Relaxed structures from a DFT study of interstitial H in a stack of amorphous Al2O3 between TiN(001) electrodes with 5.2 more O per nm²

They can include metastable forms and reference structures, such as a clean host or a free molecule. Learned potentials proposed many of the starting structures, and made any amorphous part.

A periodic cell (Al68HN65O114Ti65), relaxed in HSE06:
313
Lattice="10.79 0 0 0 10.79 0 0.1492 -0.0123 27.499" pbc="T T T"
Ti 6.331 5.922 0.012
Ti 8.826 4.129 0.068
N 0.172 4.609 0.139
Ti 2.304 5.022 0.105
N 4.32 5.45 0.13
Ti 10.619 6.837 0.127
Ti 8.056 8.486 0.098
N 0.97 0.536 0.163
N 5.145 1.316 0.18
N 9.299 2.176 0.159
N 2.671 2.978 0.175
N 6.806 3.82 0.173
N 8.472 6.353 0.151
N 5.938 7.947 0.224
N 10.112 8.824 0.215
N 3.483 9.619 0.23
N 7.624 10.45 0.175
N 1.819 7.153 0.267
N 8.873 4.235 2.147
N 9.701 0.099 2.186
N 3.071 0.916 2.221
Ti 5.169 1.365 2.234
N 7.213 1.74 2.209
N 0.58 2.575 2.187
N 4.729 3.39 2.223
Ti 6.734 3.815 2.241
Ti 0.185 4.587 2.239
N 2.245 5.049 2.197
N 6.381 5.896 2.166
Ti 8.429 6.347 2.228
N 10.541 6.729 2.205
N 3.892 7.548 2.225
N 8.036 8.396 2.188
N 1.412 9.237 2.222
N 5.55 10.041 2.228
Ti 0.944 0.525 2.252
Ti 9.27 2.097 2.251
Ti 2.719 2.958 2.255
Ti 4.34 5.431 2.27
Ti 1.879 7.164 2.282
Ti 5.899 7.947 2.253
Ti 10.152 8.894 2.28
Ti 3.448 9.662 2.265
Ti 7.665 10.462 2.26
Ti 9.703 0.115 4.328
N 0.996 0.501 4.329
N 5.139 1.325 4.321
Ti 7.202 1.737 4.343
N 9.296 2.16 4.319
Ti 0.587 2.621 4.349
N 2.648 2.987 4.324
N 6.803 3.811 4.331
Ti 8.919 4.236 4.317
N 0.164 4.654 4.313
Ti 2.188 5.085 4.319
Ti 6.416 5.887 4.312
N 8.46 6.31 4.317
Ti 10.509 6.677 4.3
N 1.814 7.144 4.346
N 5.977 7.97 4.33
Ti 8.014 8.393 4.309
N 10.113 8.802 4.345
Ti 1.429 9.19 4.334
N 3.479 9.621 4.333
Ti 5.534 10.055 4.346
N 7.629 10.47 4.337
Ti 3.092 0.871 4.356
Ti 4.71 3.373 4.375
N 4.31 5.478 4.351
Ti 3.919 7.595 4.37
Ti 0.941 0.459 6.413
Ti 5.179 1.346 6.398
Ti 9.282 2.106 6.401
Ti 2.677 2.982 6.4
Ti 6.769 3.853 6.434
Ti 0.161 4.677 6.379
Ti 8.475 6.378 6.397
N 10.524 6.729 6.43
Ti 1.781 7.154 6.433
Ti 5.973 7.946 6.396
Ti 10.131 8.824 6.447
Ti 3.436 9.634 6.395
Ti 7.701 10.419 6.407
N 9.708 0.08 6.466
N 3.064 0.907 6.475
N 7.226 1.731 6.467
N 0.577 2.578 6.47
N 4.724 3.393 6.496
N 8.885 4.242 6.459
N 2.219 5.065 6.476
Ti 4.314 5.456 6.457
N 6.4 5.908 6.47
N 3.895 7.558 6.488
N 8.043 8.392 6.479
N 1.4 9.213 6.468
N 5.561 10.037 6.454
N 9.312 2.154 8.443
N 1.775 7.134 8.447
N 1.023 0.495 8.458
N 5.132 1.324 8.46
N 2.654 2.967 8.47
N 6.815 3.812 8.463
N 0.137 4.687 8.536
N 4.322 5.49 8.488
N 8.444 6.35 8.473
N 5.997 7.966 8.481
N 10.095 8.815 8.507
N 3.475 9.616 8.471
N 7.651 10.465 8.509
Ti 3.057 0.852 8.643
Ti 7.244 1.676 8.63
Ti 0.611 2.582 8.611
Ti 4.644 3.297 8.608
Ti 8.933 4.213 8.588
Ti 6.49 5.95 8.65
Ti 3.942 7.624 8.613
Ti 2.125 5.121 8.675
Ti 5.536 10.046 8.699
Ti 7.983 8.469 8.819
Ti 1.414 9.168 8.781
Ti 9.787 0.113 8.871
Ti 10.409 6.771 8.944
O 7.193 1.937 10.418
O 2.498 5.185 10.443
O 6.289 5.591 10.439
O 10.013 0.176 10.546
O 0.58 2.606 10.532
O 4.843 3.59 10.452
O 8.653 4.129 10.479
O 3.922 7.316 10.476
O 1.575 8.975 10.48
O 5.494 9.957 10.499
O 3.111 0.923 10.578
Al 4.401 5.515 10.625
Al 6.764 3.777 10.732
O 10.108 6.947 10.656
O 7.883 8.57 10.762
Al 10.006 3.433 11.387
Al 2.657 8.087 11.517
Al 1.96 1.912 11.569
Al 4.366 0.16 11.703
Al 9.247 8.025 11.787
Al 6.831 9.675 11.874
Al 7.328 1.509 12.182
O 2.675 3.374 12.207
Al 1.976 5.014 12.182
O 0.187 4.577 12.312
O 3.58 9.386 12.328
Al 10.097 0.113 12.38
O 9.104 2.294 12.422
O 6.387 3.134 12.438
O 4.428 5.256 12.39
O 8.267 10.702 12.372
O 5.983 0.359 12.458
O 1.986 6.801 12.533
O 10.44 9.123 12.541
Al 4.495 3.323 12.614
O 1.022 0.943 12.693
O 4.025 1.497 12.935
O 6.048 8.607 13.194
O 8.634 7.78 13.487
Al 4.39 8.784 13.768
Al 10.782 4.676 14.076
Al 4.862 5.679 14.08
Al 10.399 8.331 14.145
Al 9.306 2.469 14.18
O 10.039 0.623 14.26
O 8.987 4.287 14.322
O 1.893 4.947 14.271
O 4.432 3.95 14.429
O 6.566 6.132 14.405
Al 1.98 6.829 14.431
O 3.857 7.178 14.35
Al 0.988 1.336 14.486
O 10.679 6.492 14.462
Al 7.126 7.994 14.468
O 1.449 8.57 14.472
O 0.172 2.932 14.614
Al 4.031 1.081 14.656
O 2.596 2.066 14.916
O 3.831 10.078 14.896
O 8 1.641 15.025
Al 2.855 3.762 15.244
Al 7.787 5.167 15.218
O 7.404 9.724 15.3
Al 8.847 10.731 15.392
Al 2.269 9.552 15.639
O 9.859 9.103 15.653
O 1.354 0.213 15.883
O 5.199 1.521 15.916
Al 6.75 2.297 15.986
O 1.524 6.696 16.225
O 6.131 7.915 16.154
O 6.986 4 16.264
O 8.696 6.282 16.312
Al 10.535 6.447 16.277
O 4.359 5.533 16.579
O 10.58 4.692 16.801
Al 6.883 9.332 16.941
O 2.389 3.736 17.017
H 9.682 4.362 17.004
O 8.927 0.137 17.236
Al 5.473 6.666 17.169
O 2.773 8.788 17.187
Al 9.8 9.251 17.442
Al 1.34 0.663 17.65
O 10.865 1.97 17.616
O 6.967 1.922 17.737
Al 0.794 3.568 17.739
O 3.289 0.855 17.82
Al 5.104 1.405 17.816
Al 1.7 7.396 17.818
O 10.511 7.488 17.792
Al 3.642 4.708 17.948
O 8.147 8.518 17.922
O 5.637 10.197 17.91
Al 8.302 6.746 17.999
O 0.547 9.885 18.03
O 6.765 5.863 18.142
O 4.873 3.322 18.203
Al 6.85 3.851 18.158
Al 4.126 9.246 18.201
Al 9.027 1.661 18.296
O 8.75 3.545 18.364
O 2.317 5.865 18.544
O 4.746 7.602 18.494
O 0.413 3.896 19.473
O 9.236 6.146 19.457
O 1.493 0.687 19.55
Al 3.216 0.999 19.619
O 1.405 7.854 19.624
O 5.043 1.244 19.745
Al 9.474 4.385 19.74
O 4.315 5.274 19.789
Al 0.929 9.778 19.79
O 3.748 9.894 19.819
O 6.628 3.788 19.919
Al 10.44 7.43 19.957
O 9.187 1.231 20.057
Al 5.268 6.904 20.109
O 9.984 9.203 20.098
O 3.073 2.746 20.215
Al 4.873 3.325 20.163
Al 2.752 6.264 20.212
Al 5.629 10.296 20.305
O 6.199 8.524 20.406
Al 1.579 3.454 20.794
Al 8.821 10.328 21.04
O 3.738 7.47 21.088
O 7.088 0.144 21.227
O 8.896 3.869 21.331
O 1.878 5.149 21.284
O 6.533 6.204 21.272
O 1.657 9.77 21.43
Al 6.9 4.391 21.557
Al 3.37 9.165 21.645
Al 9.625 2.112 21.695
O 10.64 6.848 21.684
Al 6.956 7.845 21.847
O 0.544 2.642 21.945
O 5.34 3.459 21.947
O 8.484 8.675 22.045
O 4.874 10.094 21.966
O 9.893 0.317 22.259
Al 0.935 5.77 22.608
Al 6.027 0.377 22.74
Al 0.66 10.438 22.751
Al 9.733 7.787 22.913
O 7.288 4.647 23.298
O 9.001 2.438 23.436
O 2.749 3.444 23.424
O 4.72 1.359 23.471
O 6.412 7.731 23.545
O 0.219 8.868 23.511
O 3.02 9.429 23.494
O 1.619 0.886 23.574
Al 4.487 3.315 23.57
O 2.011 6.732 23.628
Al 1.237 2.672 23.703
Al 9.001 4.312 23.715
O 10.915 4.577 23.658
O 4.668 5.285 23.84
O 9.009 6.449 23.776
O 7.33 10.614 23.844
Al 3.295 0.368 24.032
Al 6.276 5.943 24.021
Al 1.807 8.382 24.257
Al 8.505 1.075 24.503
Al 3.26 5.904 24.642
Al 6.944 9.036 24.691
O 4.852 3.311 25.442
O 9.7 0.259 25.511
O 0.692 2.874 25.49
O 9.193 4.514 25.572
Al 0.336 4.752 25.551
Al 8.747 6.465 25.569
O 3.801 7.306 25.586
O 3.252 0.759 25.71
O 7.427 1.81 25.665
O 2.149 5.08 25.726
O 6.901 6.007 25.66
O 8.225 8.283 25.662
O 5.679 9.712 25.671
O 10.625 6.542 25.802
O 1.567 9.094 25.784
Ti 4.886 3.354 27.14
Ti 9.855 0.117 27.257
Ti 0.75 2.517 27.337
Ti 3.992 7.539 27.331
Ti 3.236 0.899 27.412
Ti 7.33 1.702 27.382
Ti 5.645 9.985 27.402
Ti 1.567 9.254 27.489
